Relaxed surfaces of GdSnNi2 (Fm-3m)

Miller indices refer to the conventional cell with roughly a = 6.5 Å. A slab's termination, or an adsorbate's site, needn't be the most stable one. Unless it was free, the lattice is the bulk crystal's, which may come from another functional.

A (110) slab (8 Gd, 16 Ni and 8 Sn atoms), relaxed in RPBE with the first 16 atoms held:
32
Lattice="8.0168 0 0 -2.7471 7.65 0 0 0 22.4193" pbc="T T F"
Gd 4.008 0 10.036
Ni 6.732 0.978 10.036
Sn 1.317 1.912 10.036
Ni 3.92 2.847 10.036
Gd -1.374 3.825 10.036
Ni 1.35 4.803 10.036
Sn 3.952 5.737 10.036
Ni -1.462 6.672 10.036
Gd 0 0 12.383
Ni 2.724 0.978 12.383
Sn 5.326 1.912 12.383
Ni -0.089 2.847 12.383
Gd 2.635 3.825 12.383
Ni 5.359 4.803 12.383
Sn -0.056 5.737 12.383
Ni 2.546 6.672 12.383
Gd 0 0 7.591
Gd 2.635 3.825 7.591
Sn 5.326 1.912 7.724
Sn -0.056 5.737 7.724
Ni 2.788 0.874 7.878
Ni -0.153 2.951 7.878
Ni 5.423 4.699 7.878
Ni 2.482 6.776 7.878
Ni 6.796 0.874 14.541
Ni 3.855 2.951 14.541
Ni 1.414 4.699 14.541
Ni -1.527 6.776 14.541
Sn 1.317 1.912 14.695
Sn 3.952 5.737 14.695
Gd 4.008 0 14.829
Gd -1.374 3.825 14.829

A (110) slab (8 Gd, 16 Ni and 8 Sn atoms), relaxed in RPBE with the first 16 atoms held:
32
Lattice="8.0168 0 0 -2.7471 7.65 0 0 0 22.4193" pbc="T T F"
Gd 0 0 6.341
Gd 2.635 3.825 6.341
Sn 5.326 1.912 6.474
Sn -0.056 5.737 6.474
Ni 2.788 0.874 6.628
Ni -0.153 2.951 6.628
Ni 5.423 4.699 6.628
Ni 2.482 6.776 6.628
Gd 4.008 0 8.786
Ni 6.732 0.978 8.786
Sn 1.317 1.912 8.786
Ni 3.92 2.847 8.786
Gd -1.374 3.825 8.786
Ni 1.35 4.803 8.786
Sn 3.952 5.737 8.786
Ni -1.462 6.672 8.786
Gd 0 0 11.074
Gd 2.635 3.825 11.074
Sn 5.326 1.912 11.245
Sn -0.056 5.737 11.245
Ni 2.915 0.772 11.645
Ni -0.28 3.053 11.645
Ni 5.55 4.597 11.645
Ni 2.355 6.878 11.645
Ni 6.845 0.823 13.311
Ni 3.806 3.002 13.311
Ni 1.463 4.648 13.311
Ni -1.575 6.827 13.311
Sn 1.317 1.912 13.519
Sn 3.952 5.737 13.519
Gd 4.008 0 13.937
Gd -1.374 3.825 13.937

A (110) slab with H added as an adsorbate (8 Gd, 1 H, 16 Ni and 8 Sn atoms), relaxed in RPBE with the first 16 atoms held:
33
Lattice="8.0168 0 0 -2.7471 7.65 0 0 0 22.4193" pbc="T T F"
Gd 0 0 6.341
Gd 2.635 3.825 6.341
Sn 5.326 1.912 6.474
Sn -0.056 5.737 6.474
Ni 2.788 0.874 6.628
Ni -0.153 2.951 6.628
Ni 5.423 4.699 6.628
Ni 2.482 6.776 6.628
Gd 4.008 0 8.786
Ni 6.732 0.978 8.786
Sn 1.317 1.912 8.786
Ni 3.92 2.847 8.786
Gd -1.374 3.825 8.786
Ni 1.35 4.803 8.786
Sn 3.952 5.737 8.786
Ni -1.462 6.672 8.786
Gd 7.997 0.015 11.103
Sn 5.326 1.912 11.111
Gd 2.655 3.808 11.103
Sn -0.056 5.737 11.267
Ni 5.554 4.605 11.649
Ni 2.351 6.87 11.649
Ni 2.915 0.756 11.652
Ni -0.281 3.067 11.653
Ni 6.619 1.006 13.337
Ni 4.03 2.818 13.337
Ni 1.53 4.6 13.343
Ni -1.643 6.87 13.341
Sn 1.315 1.91 13.503
Sn 3.952 5.736 13.509
Gd -1.308 3.921 13.965
Gd 1.194 7.55 13.963
H 5.324 1.909 14.205

A (110) slab with H added as an adsorbate (8 Gd, 1 H, 16 Ni and 8 Sn atoms), relaxed in RPBE with the first 16 atoms held:
33
Lattice="8.0168 0 0 -2.7471 7.65 0 0 0 22.4193" pbc="T T F"
Gd 0 0 6.341
Gd 2.635 3.825 6.341
Sn 5.326 1.912 6.474
Sn -0.056 5.737 6.474
Ni 2.788 0.874 6.628
Ni -0.153 2.951 6.628
Ni 5.423 4.699 6.628
Ni 2.482 6.776 6.628
Gd 4.008 0 8.786
Ni 6.732 0.978 8.786
Sn 1.317 1.912 8.786
Ni 3.92 2.847 8.786
Gd -1.374 3.825 8.786
Ni 1.35 4.803 8.786
Sn 3.952 5.737 8.786
Ni -1.462 6.672 8.786
Ni 2.646 0.975 10.955
Ni 5.298 4.826 10.956
Sn -0.202 5.86 11.028
Sn 5.163 2.047 11.103
Gd 7.852 0.128 11.307
Gd 2.479 3.947 11.294
Ni -0.692 3.38 11.813
Ni 1.929 7.182 11.81
Ni 6.331 1.204 13.32
Ni 0.942 5.034 13.262
Gd 3.17 0.49 13.735
Gd 5.931 4.502 13.737
Sn 0.629 2.43 13.842
Sn 3.248 6.239 13.844
Ni 2.968 3.623 13.943
Ni -2.478 7.487 14.131
H -1.249 6.615 14.663

A (110) slab with N added as an adsorbate (8 Gd, 1 N, 16 Ni and 8 Sn atoms), relaxed in RPBE with the first 16 atoms held:
33
Lattice="8.0168 0 0 -2.7471 7.65 0 0 0 22.4193" pbc="T T F"
Gd 0 0 6.341
Gd 2.635 3.825 6.341
Sn 5.326 1.912 6.474
Sn -0.056 5.737 6.474
Ni 2.788 0.874 6.628
Ni -0.153 2.951 6.628
Ni 5.423 4.699 6.628
Ni 2.482 6.776 6.628
Gd 4.008 0 8.786
Ni 6.732 0.978 8.786
Sn 1.317 1.912 8.786
Ni 3.92 2.847 8.786
Gd -1.374 3.825 8.786
Ni 1.35 4.803 8.786
Sn 3.952 5.737 8.786
Ni -1.462 6.672 8.786
Gd 7.993 0.008 11.086
Gd 2.659 3.816 11.086
Sn 5.326 1.912 11.152
Sn -0.056 5.738 11.321
Ni 2.927 0.765 11.635
Ni -0.292 3.059 11.634
Ni 5.561 4.578 11.659
Ni 2.343 6.896 11.659
Ni 1.541 4.596 13.293
Ni -1.65 6.883 13.292
Ni 6.826 0.85 13.472
Sn 1.319 1.914 13.469
Ni 3.829 2.979 13.472
Sn 3.954 5.739 13.491
Gd 4.056 0.089 14.061
Gd 6.6 3.741 14.061
N 5.328 1.915 14.183
